Relaxed surfaces of Ba3Al5 (P63/mmc)

Miller indices refer to the conventional cell with roughly a = 6.1 Å, c = 14.8 Å. A slab's termination, or an adsorbate's site, needn't be the most stable one. Unless it was free, the lattice is the bulk crystal's, which may come from another functional.

A (0001) slab with N added as an adsorbate (Al20Ba12N), relaxed in r2SCAN with the first 27 atoms held:
33
Lattice="6.041 0 0 0 10.4633 0 0 0 30.6556" pbc="T T F"
Ba 0 0.014 7.337
Al 3.02 8.819 8.2
Ba 0 6.746 8.255
Ba 3.02 1.999 8.402
Al 0 3.364 8.662
Al 3.02 6.978 10.283
Al 1.475 9.551 10.315
Al 4.566 9.551 10.315
Al 1.653 4.517 10.43
Al 4.388 4.517 10.43
Al 0 1.437 10.504
Ba 3.02 1.752 12.179
Ba 0 6.986 12.242
Al 0 3.471 12.326
Al 3.02 8.723 12.377
Ba 0 0.008 14.084
Ba 3.02 5.224 14.072
Al 3.02 1.76 15.83
Al 0 6.971 15.779
Ba 3.02 8.709 15.914
Ba 0 3.479 15.977
Al 1.368 0.714 17.725
Al 4.673 0.714 17.725
Al 3.02 3.794 17.652
Al 1.546 6.144 17.84
Al 4.495 6.144 17.84
Al 0 8.717 17.873
Al 3.019 1.701 19.503
Ba 6.038 3.342 19.574
N 3.019 3.502 19.599
Ba 3.021 8.893 19.834
Al 6.039 6.902 19.94
Ba 3.018 5.402 21.042

A (0001) slab with N added as an adsorbate (Al20Ba12N), relaxed in r2SCAN with the first 27 atoms held:
33
Lattice="6.041 0 0 0 10.4633 0 0 0 30.6556" pbc="T T F"
Ba 0 0.014 7.337
Al 3.02 8.819 8.2
Ba 0 6.746 8.255
Ba 3.02 1.999 8.402
Al 0 3.364 8.662
Al 3.02 6.978 10.283
Al 1.475 9.551 10.315
Al 4.566 9.551 10.315
Al 1.653 4.517 10.43
Al 4.388 4.517 10.43
Al 0 1.437 10.504
Ba 3.02 1.752 12.179
Ba 0 6.986 12.242
Al 0 3.471 12.326
Al 3.02 8.723 12.377
Ba 0 0.008 14.084
Ba 3.02 5.224 14.072
Al 3.02 1.76 15.83
Al 0 6.971 15.779
Ba 3.02 8.709 15.914
Ba 0 3.479 15.977
Al 1.368 0.714 17.725
Al 4.673 0.714 17.725
Al 3.02 3.794 17.652
Al 1.546 6.144 17.84
Al 4.495 6.144 17.84
Al 0 8.717 17.873
N 1.697 0.956 19.567
Al 3.217 1.957 19.611
Al 0.013 6.872 19.937
Ba 0.181 2.967 19.951
Ba 2.784 9.158 20.019
Ba 3.107 5.324 20.803
